Relaxed point defects in BaAl2O4 (P63)

Each is one defect in a periodic cell, named by the atoms that it adds and removes. Nearby atoms may have rearranged, and its site needn't be the most stable one. Unless it was free, the lattice is the bulk crystal's, which may come from another functional.

One O vacancy (Al32Ba16O63, charge +2), loosely relaxed in r2SCAN:
111
Lattice="10.4577 0 0 5.2289 9.0567 0 0 0 17.5781" pbc="T T T"
O 2.307 1.84 0.048
Ba 7.905 4.482 0.012
O 5.726 6.06 0.008
O 7.668 0.899 0.065
Ba 13 4.573 0.057
O 10.241 6.122 0.078
Ba 10.358 8.984 0.068
Al 7.815 1.362 1.728
Al 2.5 1.558 1.748
Al 5.295 6.052 1.702
Al 10.346 6.052 1.825
O 9.533 1.652 1.942
O 14.629 7.39 1.886
O 7.034 9.028 2.004
O 6.885 2.817 2.105
O 4.523 4.515 2.094
O 4.211 1.605 2.178
O 12.035 6.119 2.247
O 9.639 4.523 2.279
O 12.086 2.869 2.527
O 9.462 7.407 2.488
Al 5.207 2.981 2.603
O 6.77 6.263 2.644
O 7.23 0.004 2.683
Al 10.354 2.993 2.706
Al 13.082 7.417 2.705
Al 7.775 7.69 2.838
Ba 10.186 0.004 3.996
Ba 7.73 4.422 4.277
O 9.972 2.763 4.411
O 5.22 3.028 4.377
Ba 2.768 4.457 4.352
O 13.513 7.119 4.392
Ba 5.201 0.105 4.497
O 7.746 8.215 4.527
Al 10.475 2.78 6.069
Al 5.316 3.131 6.136
Al 13.237 7.486 6.073
Al 7.27 8.63 6.109
O 1.216 1.377 6.216
O 8.575 0.041 6.37
O 11.269 4.339 6.381
O 11.482 7.331 6.384
O 6.084 4.675 6.487
O 6.261 1.76 6.629
O 3.678 3.079 6.749
O 6.103 7.578 6.76
O 3.391 0.186 7.022
O 9.033 2.761 7.039
O 14.011 6.214 6.991
Al 11.018 5.856 7.096
Al 7.887 1.434 7.155
Al 2.662 1.782 7.246
Al 5.314 6.084 7.205
O 10.332 5.988 8.636
O 2.014 2.018 8.825
Ba 10.384 0.04 8.896
O 7.764 1.112 8.875
O 5.506 5.846 8.929
Ba 10.53 9.023 8.884
Ba 7.873 4.42 8.963
Ba 2.983 4.537 9.128
Al 10.487 6.042 10.428
Al 2.492 1.63 10.487
Al 7.848 1.431 10.607
O 4.233 1.872 10.558
Al 5.383 6.086 10.666
O 12.186 6.214 10.749
O 7.189 9.054 10.747
O 9.549 1.666 10.936
O 6.916 2.882 10.947
O 9.768 4.554 10.949
O 4.338 7.467 10.948
O 9.618 7.465 10.933
O 7.021 6.223 11.217
O 7.171 0 11.33
O 4.616 4.632 11.277
O 1.672 2.854 11.427
Al 5.237 2.993 11.463
Al 13.13 7.469 11.524
Al 7.967 7.672 11.478
Al 10.393 3.053 11.589
Ba 0.029 0.036 13.169
O 5.175 2.694 13.174
Ba 7.771 4.557 13.233
O 13.133 7.14 13.232
O 8.023 7.984 13.192
O 10.034 3.083 13.295
Ba 2.641 4.429 13.384
Ba 10.578 8.979 13.351
Al 5.223 2.923 14.916
Al 7.854 7.628 14.9
Al 10.349 2.988 15.01
Al 13.129 7.437 14.958
O 0.964 1.614 15.198
O 6.142 7.366 15.155
O 13.808 9.036 15.17
O 5.966 4.463 15.282
O 8.786 6.177 15.258
O 3.559 2.914 15.438
O 6.125 1.553 15.487
O 11.129 4.485 15.514
O 11.445 7.386 15.468
O 3.6 6.147 15.688
O 8.495 9.035 15.724
O 8.797 2.758 15.788
Al 2.553 1.572 15.921
Al 5.337 5.988 15.874
Al 10.411 6.04 15.904
Al 7.789 1.33 15.952
Ba 5.233 9.016 17.429

One O vacancy (Al32Ba16O63, charge +1, atomic moments summing to 0.4 μB), loosely relaxed in r2SCAN:
111
Lattice="10.4577 0 0 5.2289 9.0567 0 0 0 17.5781" pbc="T T T"
Ba 2.682 4.549 0.002
O 10.367 5.676 0.03
O 5.593 6.112 0.025
O 7.656 1.184 0.104
O 2.348 1.879 0.063
Ba 10.443 9.021 0.055
Al 10.546 5.986 1.716
Al 7.841 1.467 1.814
Al 2.606 1.55 1.754
Al 5.322 6.074 1.751
O 9.562 1.764 2.045
O 7.185 9.004 2.01
O 4.324 1.632 2.132
O 4.531 4.551 2.13
O 12.202 6.166 2.133
O 4.329 7.48 2.079
O 6.942 2.916 2.242
O 9.556 7.29 2.235
O 6.904 6.169 2.509
O 7.239 0.024 2.61
O 1.729 2.83 2.587
Al 5.237 3.039 2.668
Al 7.904 7.591 2.737
Al 10.481 3.033 2.751
Al 13.181 7.483 2.763
O 5.165 3.058 4.424
O 10.058 3.345 4.383
O 7.996 7.954 4.443
Ba 5.259 8.986 4.367
Ba 5.266 0.066 4.485
Ba 2.673 4.47 4.536
O 13.389 7.146 4.463
Ba 7.652 4.571 4.574
Al 10.373 3.08 6.104
Al 5.196 3.006 6.185
Al 13.153 7.493 6.163
Al 7.856 7.639 6.16
O 11.417 1.681 6.263
O 8.594 0.04 6.376
O 6.141 7.369 6.393
O 8.791 6.197 6.53
O 11.431 7.436 6.526
O 6.151 1.611 6.587
O 11.204 4.532 6.624
O 3.542 2.911 6.695
O 5.937 4.499 6.703
O 8.781 2.888 6.808
O 3.24 0.012 6.957
Al 10.465 6.065 7.049
O 14.033 6.235 7.012
Al 7.821 1.439 7.079
Al 2.486 1.59 7.128
Al 5.309 6.058 7.196
O 7.743 1.122 8.788
O 2.125 1.832 8.823
O 10.418 6.083 8.797
Ba 15.655 9.043 8.782
Ba 7.914 4.541 8.854
Ba 13.007 4.561 8.886
O 5.708 6.205 8.89
Ba 10.447 9.014 8.85
Al 7.83 1.435 10.502
Al 2.492 1.566 10.521
Al 10.447 6.05 10.547
Al 5.323 6.099 10.594
O 9.539 1.635 10.804
O 4.226 1.679 10.814
O 6.899 2.88 10.871
O 4.529 4.568 10.929
O 14.719 7.452 10.939
O 7.085 9.029 10.853
O 9.714 4.54 11.028
O 12.13 6.142 10.989
O 9.535 7.447 11.044
O 7.116 0.013 11.238
O 12.1 2.864 11.342
Al 5.22 3.015 11.373
O 6.877 6.22 11.399
Al 10.361 2.993 11.531
Al 13.078 7.503 11.533
Al 7.882 7.65 11.57
O 5.247 2.968 13.132
Ba 5.286 0.016 13.24
O 9.975 2.842 13.227
Ba 2.667 4.507 13.224
Ba 7.794 4.491 13.232
Ba 5.225 9.049 13.164
O 13.12 7.326 13.271
O 8.022 8.018 13.271
Al 5.236 2.979 14.886
Al 10.374 2.951 14.921
Al 13.098 7.478 15.007
Al 7.863 7.633 14.963
O 0.959 1.584 15.248
O 11.171 4.491 15.215
O 6.145 7.401 15.208
O 8.77 6.171 15.349
O 13.824 9.034 15.346
O 6.171 1.592 15.389
O 3.568 2.88 15.371
O 5.979 4.482 15.392
O 3.589 6.129 15.599
O 11.428 7.365 15.564
O 8.819 2.836 15.727
O 8.509 9.029 15.803
Al 2.564 1.567 15.932
Al 10.434 5.944 15.852
Al 5.312 6.03 15.879
Al 7.817 1.415 15.956
Ba 0.045 0.001 17.526
Ba 7.786 4.479 17.568

One O vacancy (Al32Ba16O63), loosely relaxed in r2SCAN:
111
Lattice="10.4577 0 0 5.2289 9.0567 0 0 0 17.5781" pbc="T T T"
Ba 7.861 4.517 0.033
O 10.376 5.853 0.005
O 7.658 1.073 0.085
O 2.286 1.894 0.072
Ba 13.066 4.569 0.053
O 5.675 6.136 0.062
Ba 10.466 8.856 0.144
Al 2.578 1.535 1.761
Al 7.854 1.468 1.778
Al 10.496 5.82 1.789
Al 5.324 6.081 1.775
O 9.563 1.794 1.985
O 7.202 8.959 1.956
O 4.31 1.619 2.103
O 4.514 4.553 2.123
O 12.189 6.209 2.091
O 4.324 7.488 2.078
O 6.92 2.913 2.16
O 9.553 7.232 2.279
O 7.253 0.053 2.629
Al 5.228 3.027 2.626
O 6.873 6.17 2.593
O 1.696 2.743 2.665
Al 10.424 3.167 2.694
Al 13.167 7.491 2.75
Al 7.909 7.578 2.757
Ba 10.484 0.074 4.294
O 5.191 3.033 4.389
O 9.991 3.095 4.408
O 7.995 8.043 4.444
Ba 5.281 0.053 4.464
Ba 2.639 4.465 4.465
Ba 7.71 4.524 4.526
O 13.354 7.149 4.455
Al 10.348 3.037 6.121
Al 7.84 7.673 6.145
Al 5.195 3.022 6.15
Al 13.156 7.502 6.154
O 8.576 0.058 6.373
O 11.396 1.655 6.373
O 6.127 7.418 6.387
O 8.776 6.224 6.512
O 11.434 7.44 6.544
O 6.138 1.632 6.606
O 3.534 2.927 6.647
O 5.936 4.522 6.647
O 11.162 4.534 6.559
O 8.779 2.881 6.9
O 3.244 0.021 6.983
Al 10.449 6.067 7.027
O 14.041 6.256 7.015
Al 7.8 1.435 7.111
Al 2.506 1.606 7.145
Al 5.322 6.078 7.163
Ba 10.446 0.004 8.74
O 7.703 1.071 8.816
O 2.202 1.878 8.846
O 10.42 6.062 8.785
Ba 7.911 4.541 8.856
Ba 13.011 4.589 8.86
O 5.743 6.193 8.859
Ba 10.425 9.007 8.856
Al 7.834 1.416 10.524
Al 2.509 1.578 10.543
Al 10.447 6.047 10.542
Al 5.334 6.101 10.559
O 9.546 1.646 10.786
O 7.098 9.032 10.828
O 4.238 1.669 10.87
O 6.906 2.866 10.893
O 4.543 4.565 10.896
O 14.721 7.453 10.853
O 9.716 4.541 11.033
O 12.125 6.15 10.995
O 9.531 7.44 11.04
O 7.157 0.008 11.322
O 12.098 2.855 11.377
Al 5.227 3.024 11.391
O 6.871 6.229 11.4
Al 10.356 2.993 11.543
Al 13.116 7.481 11.535
Al 7.88 7.659 11.567
O 9.953 2.846 13.237
O 5.235 3.02 13.151
Ba 5.224 9.041 13.153
Ba 5.283 0.036 13.268
Ba 2.668 4.481 13.253
Ba 7.782 4.5 13.254
O 13.299 7.228 13.255
O 8.005 8.053 13.267
Al 10.369 2.94 14.933
Al 5.236 2.997 14.912
Al 13.137 7.467 14.977
Al 7.859 7.645 14.96
O 0.977 1.582 15.226
O 11.158 4.483 15.239
O 6.144 7.397 15.205
O 8.777 6.176 15.292
O 13.819 9.049 15.274
O 6.175 1.605 15.371
O 3.567 2.879 15.388
O 5.977 4.495 15.42
O 11.433 7.371 15.417
O 3.592 6.161 15.705
O 8.828 2.816 15.766
Al 10.44 5.973 15.826
O 8.515 9.023 15.826
Al 5.326 6.041 15.931
Al 7.806 1.396 15.953
Al 2.568 1.565 15.955
Ba 0.027 0.015 17.548

One interstitial Cl atom (Al32Ba16ClO64, charge -1), loosely relaxed in r2SCAN:
113
Lattice="10.4577 0 0 5.2289 9.0567 0 0 0 17.5781" pbc="T T T"
O 7.737 1.023 0.07
O 2.279 1.819 0.063
Ba 7.937 4.578 0.06
Ba 12.987 4.553 0.054
O 5.687 6.154 0.062
Ba 10.475 8.949 0.056
Al 10.462 6.037 1.675
Al 7.854 1.415 1.773
Al 2.55 1.547 1.77
Al 5.315 6.069 1.77
O 12.185 6.271 1.936
O 9.8 4.433 1.957
O 9.416 7.42 1.965
O 4.278 1.625 2.096
O 9.568 1.597 2.071
O 6.92 2.872 2.097
O 4.518 4.536 2.107
O 4.309 7.465 2.08
O 7.074 9.037 2.093
O 7.19 0.028 2.611
O 1.684 2.84 2.577
Al 5.239 3.008 2.603
O 6.864 6.182 2.581
Al 10.395 2.992 2.728
Al 13.143 7.485 2.733
Al 7.87 7.618 2.736
Cl 10.483 6.028 4.338
Ba 5.238 9.051 4.334
O 10.029 2.939 4.447
O 5.235 3 4.358
O 13.373 7.173 4.448
Ba 5.265 0.064 4.476
Ba 2.676 4.45 4.481
Ba 7.785 4.509 4.467
O 8.008 7.948 4.457
Al 5.244 3.004 6.113
Al 10.374 2.961 6.168
Al 13.175 7.471 6.168
Al 7.861 7.645 6.181
O 8.609 0.016 6.413
O 0.973 1.586 6.414
O 6.144 7.421 6.437
O 6.156 1.604 6.603
O 3.575 2.919 6.608
O 6.004 4.5 6.585
O 11.165 4.424 6.738
O 8.736 6.223 6.735
O 11.51 7.43 6.733
O 8.803 2.812 6.943
O 3.629 6.185 6.945
O 3.291 0.021 6.957
Al 7.804 1.384 7.134
Al 2.557 1.604 7.142
Al 5.364 6.027 7.138
Al 10.471 6.027 7.052
Ba 5.239 9.038 8.703
O 7.681 1.012 8.837
O 2.281 1.914 8.841
Ba 7.974 4.524 8.844
Ba 13.019 4.622 8.847
O 10.472 6.028 8.848
O 5.747 6.077 8.842
Ba 10.426 8.927 8.85
Al 7.837 1.382 10.534
Al 2.533 1.561 10.531
Al 5.338 6.059 10.537
Al 10.467 6.018 10.595
O 14.717 7.422 10.745
O 7.127 9 10.733
O 9.553 1.624 10.77
O 4.251 1.635 10.908
O 6.911 2.832 10.912
O 4.542 4.539 10.935
O 9.726 4.515 11.073
O 12.135 6.12 11.09
O 9.539 7.406 11.091
O 1.64 2.793 11.408
Al 5.236 2.998 11.406
O 6.86 6.221 11.397
O 12.423 9.038 11.377
Al 13.166 7.455 11.54
Al 7.871 7.648 11.542
Al 10.356 2.959 11.551
Ba 5.241 9.045 13.125
Ba 5.246 0.064 13.241
O 9.92 2.807 13.237
O 5.241 2.989 13.169
Ba 2.697 4.464 13.248
Ba 7.773 4.478 13.235
O 13.527 7.181 13.227
O 7.936 8.121 13.224
Al 10.367 2.943 14.921
Al 5.244 2.999 14.931
Al 13.192 7.476 14.916
Al 7.848 7.657 14.908
O 8.604 0.017 15.22
O 0.983 1.593 15.203
O 11.158 4.49 15.196
O 8.799 6.2 15.164
O 6.147 7.399 15.208
O 11.458 7.387 15.192
O 6.193 1.62 15.404
O 3.577 2.874 15.409
O 5.967 4.512 15.398
Al 10.465 6.027 15.707
O 3.583 6.185 15.746
O 8.84 2.837 15.775
O 8.535 9.03 15.756
Al 7.839 1.406 15.949
Al 2.563 1.554 15.94
Al 5.322 6.046 15.938
O 10.445 6.034 17.449
Ba 5.243 9.047 17.573

One interstitial Cl atom (Al32Ba16ClO64, charge +1), loosely relaxed in r2SCAN:
113
Lattice="10.4577 0 0 5.2289 9.0567 0 0 0 17.5781" pbc="T T T"
Ba 5.133 0.009 0.013
O 7.685 1.217 0.028
Ba 2.662 4.518 0.003
O 11.013 6.208 0.027
O 2.562 1.779 0.057
O 5.529 5.964 0.097
Al 10.267 6.002 1.571
O 9.097 7.264 1.673
Al 7.757 1.422 1.766
Al 2.497 1.547 1.776
Al 5.114 6.013 1.792
O 9.645 4.416 1.899
O 14.334 7.25 1.87
O 1.652 0.024 1.986
O 9.447 1.578 2.181
O 6.807 2.856 2.164
O 4.375 4.478 2.217
O 4.184 1.566 2.308
O 7.003 0.011 2.497
O 12.066 2.885 2.47
Al 7.693 7.665 2.605
Al 5.139 2.986 2.695
Al 10.334 3.007 2.694
O 6.56 6.323 2.724
O 11.623 6.255 2.746
Al 12.951 7.527 2.855
O 8.074 8.166 4.241
Cl 10.46 6.27 4.314
Ba 0.03 0.002 4.354
O 10.085 3.113 4.431
Ba 7.694 4.448 4.376
Ba 5.268 0.264 4.523
O 5.229 3.067 4.457
O 13.387 7.328 4.516
Ba 2.695 4.39 4.566
Al 8.01 7.684 5.902
O 9.203 6.287 5.968
Al 10.458 3 6.144
Al 5.327 3.009 6.22
O 6.373 7.256 6.225
O 1.092 1.626 6.313
Al 13.298 7.486 6.263
O 8.767 0.004 6.583
O 6.293 1.605 6.589
O 3.676 2.856 6.744
O 6.139 4.457 6.715
O 11.3 4.457 6.693
O 8.664 9.014 6.815
O 3.764 6.12 6.861
O 11.668 7.39 6.875
O 8.922 2.84 6.953
Al 2.636 1.497 7.124
Al 5.495 6.037 7.104
Al 10.611 6.019 7.081
Al 7.926 1.419 7.186
O 10.08 6.051 8.727
Ba 0.054 0.002 8.825
O 2.342 1.594 8.84
O 5.856 6.304 8.784
O 7.74 1.201 8.905
Ba 2.671 4.473 8.861
Ba 10.511 8.991 8.886
Ba 7.876 4.386 8.973
Al 10.415 6.038 10.464
Al 5.394 6.089 10.459
Al 7.887 1.396 10.635
Al 2.602 1.505 10.571
O 4.658 4.511 10.676
O 12.129 6.184 10.777
O 4.311 7.422 10.782
O 4.327 1.643 10.865
O 9.604 1.592 10.926
O 9.763 4.516 11.011
O 9.57 7.45 11.039
O 6.987 2.838 11.079
O 7.163 9.035 11.107
O 1.723 2.89 11.194
O 6.931 6.132 11.286
O 12.423 9.021 11.344
Al 5.266 3.031 11.391
Al 10.456 2.996 11.523
Al 13.155 7.433 11.458
Al 7.921 7.536 11.605
O 5.105 3.118 13.123
Ba 5.199 0.044 13.218
Ba 13.026 4.459 13.25
O 13.421 7.123 13.16
Ba 5.243 8.992 13.191
O 10.272 2.985 13.251
Ba 7.852 4.517 13.267
O 8.071 7.543 13.342
Al 5.171 3.045 14.862
Al 13.118 7.459 14.85
Al 10.388 2.962 14.986
O 11.386 7.365 15.111
Al 7.899 7.547 15.074
O 8.511 0.004 15.191
O 6.103 1.65 15.348
O 3.494 2.933 15.345
O 0.899 1.558 15.38
O 5.948 4.525 15.368
O 6.175 7.43 15.39
O 11.161 4.464 15.45
O 3.336 0.027 15.58
O 8.743 2.848 15.575
O 8.814 6.181 15.711
O 14.019 6.206 15.679
Al 7.757 1.427 15.859
Al 2.563 1.558 15.912
Al 5.282 6.035 15.94
Al 10.557 6.044 15.903
Ba 7.737 4.405 17.543
Ba 15.554 9.011 17.531

One interstitial Cl atom (Al32Ba16ClO64, atomic moments summing to 0.9 μB), loosely relaxed in r2SCAN:
113
Lattice="10.4577 0 0 5.2289 9.0567 0 0 0 17.5781" pbc="T T T"
Ba 7.908 4.548 0.031
Ba 13.03 4.548 0.03
Ba 10.466 8.984 0.029
O 7.724 1.027 0.066
O 2.286 1.831 0.06
O 5.696 6.141 0.06
Al 10.47 6.036 1.633
Al 7.852 1.411 1.765
Al 2.551 1.549 1.763
Al 5.32 6.067 1.764
O 9.567 1.614 2.048
O 9.788 4.472 2.041
O 12.168 6.233 2.014
O 9.457 7.409 2.041
O 4.277 1.625 2.102
O 6.923 2.869 2.106
O 4.524 4.535 2.114
O 14.758 7.457 2.06
O 7.091 9.027 2.07
O 7.191 0.02 2.604
O 1.679 2.836 2.578
Al 5.242 3.006 2.605
O 6.868 6.185 2.581
Al 10.397 2.983 2.739
Al 13.151 7.487 2.74
Al 7.866 7.618 2.747
Cl 10.474 6.023 4.323
Ba 5.238 9.045 4.336
O 10.009 2.936 4.445
O 5.238 2.997 4.365
O 13.381 7.16 4.446
Ba 5.262 0.111 4.473
Ba 2.726 4.429 4.474
Ba 7.737 4.48 4.475
O 8.02 7.964 4.456
Al 5.241 3.004 6.126
Al 10.364 2.955 6.159
Al 13.18 7.466 6.158
Al 7.859 7.652 6.172
O 8.597 0.014 6.41
O 0.972 1.593 6.41
O 6.146 7.415 6.427
O 6.157 1.605 6.607
O 3.571 2.913 6.609
O 5.994 4.502 6.594
O 11.482 7.405 6.65
O 11.156 4.457 6.654
O 8.761 6.216 6.668
O 3.289 0.013 6.967
O 8.807 2.816 6.952
O 3.618 6.19 6.958
Al 7.805 1.387 7.14
Al 2.555 1.599 7.146
Al 5.357 6.033 7.143
Al 10.466 6.026 7.086
Ba 5.237 9.041 8.727
O 7.681 1.013 8.84
O 2.283 1.907 8.842
O 10.478 6.027 8.845
O 5.744 6.09 8.844
Ba 7.947 4.507 8.875
Ba 13.046 4.603 8.881
Ba 10.423 8.964 8.883
Al 7.841 1.38 10.54
Al 2.53 1.563 10.537
Al 5.341 6.066 10.543
Al 10.47 6.02 10.597
O 7.126 9.002 10.743
O 9.556 1.629 10.768
O 14.719 7.425 10.752
O 4.252 1.638 10.904
O 6.912 2.832 10.907
O 4.546 4.54 10.924
O 9.72 4.519 11.064
O 12.139 6.12 11.08
O 9.543 7.415 11.074
O 1.641 2.808 11.395
Al 5.237 3 11.407
O 6.873 6.214 11.384
O 12.419 9.037 11.375
Al 10.358 2.966 11.548
Al 13.165 7.456 11.543
Al 7.876 7.646 11.541
Ba 5.239 9.046 13.127
Ba 5.248 0.059 13.241
O 9.929 2.815 13.235
O 5.24 2.993 13.168
Ba 2.689 4.469 13.245
Ba 7.78 4.478 13.236
O 13.519 7.179 13.23
O 7.943 8.105 13.225
Al 10.366 2.943 14.921
Al 5.242 3 14.929
Al 13.19 7.477 14.918
Al 7.85 7.655 14.911
O 8.604 0.016 15.222
O 0.976 1.59 15.21
O 11.161 4.487 15.212
O 8.796 6.196 15.185
O 6.148 7.404 15.214
O 11.456 7.391 15.208
O 6.182 1.616 15.411
O 3.574 2.882 15.413
O 5.972 4.508 15.406
Al 10.467 6.025 15.703
O 8.835 2.837 15.771
O 3.587 6.19 15.751
O 8.531 9.033 15.757
Al 7.834 1.405 15.941
Al 2.56 1.558 15.934
Al 5.327 6.046 15.933
O 10.447 6.03 17.453
Ba 5.242 9.044 17.542
